Relaxed surfaces of MgLa2Si2S2 (R-3m)

Miller indices refer to the conventional cell with roughly a = 4.0 Å, c = 32.2 Å. A slab's termination, or an adsorbate's site, needn't be the most stable one. Unless it was free, the lattice is the bulk crystal's, which may come from another functional.

A (10-17) slab (8 La, 4 Mg, 8 S and 8 Si atoms), relaxed in PBEsol:
28
Lattice="3.9995 0 0 -1.9997 13.4218 0 0 0 24.7854" pbc="T T F"
Si 2 3.5 7.688
La 0 1.355 8.204
S 0 9.155 8.237
Si 0 4.562 8.307
La 2 6.917 8.395
S 0 12.654 8.378
Mg 2 10.868 8.588
Si 0 5.745 10.447
La 2 3.485 10.821
Mg 0 12.883 11.011
S 0 1.263 11.067
S 2 11.11 11.062
La 0 8.861 11.196
Si 2 6.527 11.392
Si 2 7.802 13.393
La 0 5.468 13.589
S 2 3.219 13.723
S 0 13.066 13.718
Mg 0 1.447 13.775
La 2 10.844 13.964
Si 0 8.585 14.338
Mg 2 3.462 16.197
S 0 1.676 16.407
La 2 7.413 16.391
S 0 5.175 16.548
Si 0 9.768 16.479
La 0 12.975 16.581
Si 2 10.83 17.097

A (10-14) slab (8 La, 4 Mg, 8 S and 8 Si atoms), relaxed in PBEsol:
28
Lattice="3.9995 0 0 0 11.6685 0 0 0 27.3506" pbc="T T F"
Si 0 10.096 7.705
La 2 0.713 8.133
S 0 2.898 8.522
Mg 2 4.536 9.262
S 0 6.242 9.48
La 2 8.419 9.498
Si 0 10.696 9.899
Si 2 11.337 10.938
La 0 1.994 11.323
S 2 4.159 11.737
Mg 0 5.933 12.069
S 2 7.616 12.497
La 0 9.761 12.846
Si 2 0.412 13.145
Si 0 0.959 14.206
La 2 3.278 14.505
S 0 5.424 14.854
Mg 2 7.107 15.281
S 0 8.881 15.613
La 2 11.045 16.028
Si 0 1.702 16.413
Si 2 2.343 17.452
La 0 4.62 17.853
S 2 6.797 17.871
Mg 0 8.504 18.088
S 2 10.142 18.829
La 0 0.658 19.218
Si 2 2.944 19.646

A (1 0 -1 10) slab (20 La, 10 Mg, 20 S and 20 Si atoms), relaxed in PBEsol:
70
Lattice="7.999 0 0 0 15.752 0 0 0 27.4212" pbc="T T F"
S 1.94 9.152 8.051
S 6.054 9.154 8.058
Mg 7.997 10.47 8.293
Si 4 3.611 8.542
Si 7.997 3.65 8.548
La 7.996 7.04 8.591
La 4.001 7.139 8.59
Si 2.018 4.777 8.97
Si 5.979 4.778 8.982
La 1.989 1.632 9.447
La 6.009 1.632 9.445
S 0 15.309 9.99
S 3.999 15.351 9.986
S 0 11.871 10.32
S 4.001 11.9 10.54
Mg 2.077 13.643 10.51
Mg 5.923 13.642 10.507
Si 1.998 6.364 10.83
Si 6.001 6.373 10.847
La 2.047 9.613 10.955
La 5.954 9.608 10.967
La 4 4.226 11.626
La 7.998 4.226 11.632
Si 3.997 7.335 11.608
Si 0.002 7.351 11.595
S 1.999 2.075 12.27
S 6 2.074 12.268
Mg 7.998 0.287 12.538
Mg 4.001 0.299 12.551
S 1.989 14.298 12.895
S 6.01 14.296 12.893
Si 3.999 8.943 13.329
Si 0 8.958 13.305
La 4.001 12.118 13.47
La 7.997 12.104 13.457
La 1.998 6.693 13.951
La 6.001 6.706 13.964
Si 2 9.868 14.092
Si 5.999 9.852 14.117
S 4.01 4.513 14.526
S 7.988 4.514 14.528
Mg 1.999 2.759 14.87
Mg 6.001 2.772 14.883
S 0 0.985 15.153
S 4 0.983 15.152
Si 2.002 11.476 15.813
Si 5.997 11.459 15.826
La 1.999 14.585 15.795
La 6 14.584 15.789
La 0.045 9.202 16.454
La 3.952 9.197 16.467
Si 4.001 12.447 16.591
Si 7.998 12.438 16.574
Mg 0.076 5.168 16.915
Mg 3.923 5.168 16.911
S 1.998 6.91 16.881
S 5.999 6.939 17.101
S 2 3.46 17.435
S 5.999 3.502 17.431
La 4.011 1.427 17.975
La 7.989 1.427 17.976
Si 0.02 14.032 18.439
Si 3.981 14.034 18.451
La 1.998 11.671 18.831
La 6.002 11.771 18.831
Si 1.999 15.199 18.879
Si 6.001 15.161 18.873
Mg 6.001 8.34 19.128
S 4.06 9.659 19.37
S 7.944 9.656 19.364
